Relaxed surfaces of PtTa3 (P4/nmm)

Miller indices refer to the conventional cell with roughly a = 3.3 Å, c = 12.6 Å. A slab's termination, or an adsorbate's site, needn't be the most stable one. Unless it was free, the lattice is the bulk crystal's, which may come from another functional.

A (001) slab with H added as an adsorbate (HPt8Ta24), relaxed in r2SCAN with the first 16 atoms held:
33
Lattice="6.6974 0 0 0 6.6974 0 0 0 25.6513" pbc="T T F"
Pt 2.512 2.512 6.247
Pt 5.86 2.512 6.247
Pt 2.512 5.86 6.247
Pt 5.86 5.86 6.247
Ta 0.837 0.837 7.512
Ta 4.186 0.837 7.512
Ta 0.837 4.186 7.512
Ta 4.186 4.186 7.512
Ta 2.512 2.512 9.188
Ta 5.86 2.512 9.188
Ta 2.512 5.86 9.188
Ta 5.86 5.86 9.188
Ta 0.837 0.837 10.756
Ta 4.186 0.837 10.756
Ta 0.837 4.186 10.756
Ta 4.186 4.186 10.756
Ta 2.512 2.512 12.396
Ta 5.859 2.512 12.396
Ta 2.511 5.86 12.405
Ta 5.861 5.86 12.405
Ta 0.837 0.842 13.976
Ta 4.186 0.821 13.959
Ta 0.837 4.181 13.976
Ta 4.186 4.202 13.959
Ta 2.563 2.512 15.6
Ta 5.809 2.512 15.6
Ta 2.437 5.86 15.674
Ta 5.935 5.86 15.674
Pt 4.186 0.77 16.892
Pt 0.837 1.027 16.948
Pt 0.837 3.996 16.948
Pt 4.186 4.253 16.892
H 0.837 2.512 18.041

A (001) slab with H added as an adsorbate (HPt8Ta24), relaxed in r2SCAN with the first 16 atoms held:
33
Lattice="6.6974 0 0 0 6.6974 0 0 0 25.6513" pbc="T T F"
Pt 2.512 2.512 6.247
Pt 5.86 2.512 6.247
Pt 2.512 5.86 6.247
Pt 5.86 5.86 6.247
Ta 0.837 0.837 7.512
Ta 4.186 0.837 7.512
Ta 0.837 4.186 7.512
Ta 4.186 4.186 7.512
Ta 2.512 2.512 9.188
Ta 5.86 2.512 9.188
Ta 2.512 5.86 9.188
Ta 5.86 5.86 9.188
Ta 0.837 0.837 10.756
Ta 4.186 0.837 10.756
Ta 0.837 4.186 10.756
Ta 4.186 4.186 10.756
Ta 2.519 2.519 12.4
Ta 5.853 2.519 12.4
Ta 2.519 5.853 12.4
Ta 5.853 5.853 12.4
Ta 0.837 0.837 13.967
Ta 4.186 0.837 13.965
Ta 0.837 4.186 13.965
Ta 4.186 4.186 13.979
Ta 2.48 2.48 15.644
Ta 5.892 2.48 15.644
Ta 2.48 5.892 15.644
Ta 5.892 5.892 15.644
Pt 4.186 0.837 16.901
Pt 0.837 4.186 16.901
Pt 4.186 4.186 16.876
Pt 0.837 0.837 17.037
H 0.837 0.837 18.643
